Relaxed point defects in Sc2CoIrSi2 (Pmc21)

Each is one defect in a periodic cell, named by the atoms that it adds and removes. Nearby atoms may have rearranged, and its site needn't be the most stable one. Unless it was free, the lattice is the bulk crystal's, which may come from another functional.

One Sc vacancy (Co8Ir8Sc15Si16), relaxed in r2SCAN:
47
Lattice="0 -7.0404 -6.4662 0 7.0404 -6.4662 8.0486 0 6.4662" pbc="T T T"
Si 0.046 0.896 -11.059
Sc 2.012 -0.394 -9.695
Co 0.005 1.348 -8.73
Si 2.012 2.543 -8.336
Si 0.005 -0.872 -7.796
Si 4.019 -0.872 -7.796
Ir 2.012 -2.184 -7.506
Sc 0.03 -3.988 -6.421
Sc 2.012 0.404 -6.434
Sc 6.016 0.398 -6.405
Sc 4.041 3.105 -6.415
Co 0.005 -1.312 -5.505
Co 4.019 -1.311 -5.505
Co 0.008 5.713 -5.466
Si 2.012 -2.489 -5.098
Si 6.024 -2.467 -5.108
Si 2.012 4.535 -5.1
Si 4.026 0.891 -4.567
Ir 2.012 2.187 -4.291
Ir 6.061 2.19 -4.294
Ir 2.012 -4.83 -4.233
Sc 8.04 -3.073 -3.183
Sc 4.032 -3.017 -3.15
Sc 6.036 -0.35 -3.159
Sc 4.033 3.967 -3.183
Sc 2.012 -0.343 -3.134
Co 4.02 -5.692 -2.264
Co 4.05 1.369 -2.316
Si 6.025 -4.523 -1.879
Si 2.012 2.452 -1.874
Si 6.049 2.518 -1.879
Si 0.085 -0.731 -1.22
Si 3.939 -0.732 -1.22
Ir 6.015 -2.143 -1.055
Ir 6.058 4.898 -1.055
Ir 2.012 -2.128 -1.007
Sc 3.994 3.054 0.046
Sc 6.057 0.398 0.061
Sc 8.032 3.106 0.052
Co 4.016 -1.328 1
Si 6.049 -2.467 1.358
Si 3.978 0.896 1.874
Si 8.047 0.891 1.899
Ir 6.012 2.19 2.172
Sc 8.041 -3.017 3.316
Sc 6.037 -0.35 3.307
Co 8.023 1.369 4.149

One Co vacancy (Co7Ir8Sc16Si16, net moment 0.9 μB), relaxed in r2SCAN:
47
Lattice="0 -7.0404 -6.4662 0 7.0404 -6.4662 8.0486 0 6.4662" pbc="T T T"
Si 0 0.882 -11.025
Sc 0 -3.098 -9.676
Sc 2.003 -0.392 -9.642
Co 0 1.302 -8.713
Si 2.009 2.479 -8.323
Si 0 -0.984 -7.816
Si 4.023 -0.862 -7.783
Ir 2.042 -2.2 -7.511
Sc 0 -3.864 -6.422
Sc 1.955 0.355 -6.406
Sc 6.051 0.38 -6.404
Sc 0 3.084 -6.445
Sc 4.007 3.069 -6.41
Co 4.022 -1.302 -5.504
Co 0 5.714 -5.499
Si 2.065 -2.5 -5.089
Si 6.029 -2.484 -5.097
Si 2.02 4.556 -5.097
Si 4.037 0.867 -4.56
Si 0 1.057 -4.52
Ir 2 -4.866 -4.273
Ir 2.048 2.193 -4.261
Ir 6.049 2.174 -4.273
Sc 4.009 -3.084 -3.168
Sc 6.045 -0.392 -3.176
Sc 4.04 3.956 -3.168
Sc 0 -3.078 -3.15
Sc 2.027 -0.368 -3.145
Co 4.017 -5.734 -2.273
Co 4.031 1.307 -2.273
Co 0 1.328 -2.235
Si 6.021 -4.554 -1.851
Si 2.028 2.486 -1.851
Si 6.039 2.479 -1.857
Si 0 -0.88 -1.32
Si 4.026 -0.862 -1.317
Ir 2.007 -2.18 -1.04
Ir 6.007 -2.2 -1.045
Ir 6.041 4.861 -1.04
Sc 1.998 0.38 0.062
Sc 6.094 0.355 0.061
Sc 4.042 3.069 0.056
Co 4.027 -1.302 0.962
Si 5.984 -2.5 1.377
Si 4.011 0.867 1.907
Ir 6.001 2.193 2.205
Sc 6.022 -0.368 3.321

One Ir vacancy (Co8Ir7Sc16Si16), relaxed in r2SCAN:
47
Lattice="0 -7.0404 -6.4662 0 7.0404 -6.4662 8.0486 0 6.4662" pbc="T T T"
Sc 0.013 -3.072 -9.659
Sc 2.012 -0.378 -9.627
Si 2.012 2.333 -8.346
Si 4.04 -0.899 -7.784
Ir 2.012 -2.177 -7.501
Sc 0.005 -3.949 -6.431
Sc 2.012 0.382 -6.403
Sc 6.049 0.384 -6.42
Sc 0.049 3.124 -6.404
Sc 3.974 3.124 -6.404
Co 0.003 -1.323 -5.495
Co 4.021 -1.323 -5.496
Si 2.012 -2.502 -5.096
Si 6.046 -2.486 -5.096
Si 2.012 4.658 -5.107
Si 0.011 0.883 -4.558
Si 4.013 0.883 -4.559
Si 8.039 0.891 -4.564
Ir 2.012 -4.856 -4.277
Ir 2.012 2.226 -4.317
Ir 6.026 2.192 -4.27
Sc 4.057 -3.103 -3.235
Sc 2.012 -0.426 -3.187
Sc 6.013 -0.383 -3.184
Sc 4.011 3.969 -3.192
Co 4.042 -5.734 -2.274
Co 0.008 1.333 -2.264
Co 4.015 1.333 -2.264
Co 8.031 1.307 -2.274
Si 6.045 -4.545 -1.859
Si 2.012 2.482 -1.867
Si 6.027 2.495 -1.859
Si 0.033 -0.926 -1.347
Si 3.993 -0.922 -1.347
Si 8.033 -0.899 -1.317
Ir 5.999 -2.2 -1.03
Ir 6.073 4.841 -1.03
Sc 2.012 0.242 0.048
Sc 6.025 0.385 0.047
Sc 4.019 3.091 0.035
Co 4.044 -1.293 0.995
Co 8.028 5.747 0.996
Si 6.026 -2.486 1.37
Si 4.034 0.891 1.903
Ir 6.047 2.192 2.196
Sc 8.016 -3.103 3.231
Sc 6.06 -0.383 3.283

One Si vacancy (Co8Ir8Sc16Si15, net moment 0.3 μB), relaxed in r2SCAN:
47
Lattice="0 -7.0404 -6.4662 0 7.0404 -6.4662 8.0486 0 6.4662" pbc="T T T"
Si 0 0.882 -11.032
Sc 0 -3.046 -9.673
Sc 2.012 -0.393 -9.65
Co 0 1.307 -8.747
Si 1.999 2.459 -8.374
Si 0 -0.884 -7.781
Si 4.043 -0.863 -7.794
Ir 2.022 -2.166 -7.505
Sc 6.154 0.302 -6.462
Sc 0 -3.959 -6.404
Sc 2.008 0.395 -6.418
Sc 0 3.109 -6.426
Sc 4.02 3.094 -6.427
Co 0 -1.314 -5.484
Co 4.012 -1.302 -5.503
Co 0 5.689 -5.355
Si 2.008 -2.484 -5.087
Si 6.03 -2.464 -5.123
Si 2.019 4.576 -5.123
Si 0 0.911 -4.561
Si 4.035 0.866 -4.579
Ir 2.005 -4.87 -4.306
Ir 2.042 2.195 -4.307
Ir 6.043 2.171 -4.306
Sc 4.011 -3.066 -3.196
Sc 6.036 -0.393 -3.183
Sc 4.038 3.975 -3.196
Sc 0 -3.02 -3.095
Sc 1.941 -0.374 -3.135
Co 4.024 -5.713 -2.288
Co 4.025 1.328 -2.288
Co 0 1.521 -2.333
Si 6.02 -4.533 -1.882
Si 2.028 2.507 -1.882
Si 6.05 2.459 -1.908
Si 4.005 -0.863 -1.328
Ir 2.046 -2.235 -1.089
Ir 6.003 4.805 -1.089
Ir 6.026 -2.166 -1.039
Sc 1.895 0.302 0.005
Sc 6.041 0.395 0.048
Sc 4.028 3.094 0.039
Co 4.037 -1.302 0.963
Si 6.041 -2.484 1.379
Si 4.014 0.866 1.887
Ir 6.006 2.195 2.159
Sc 6.108 -0.374 3.331
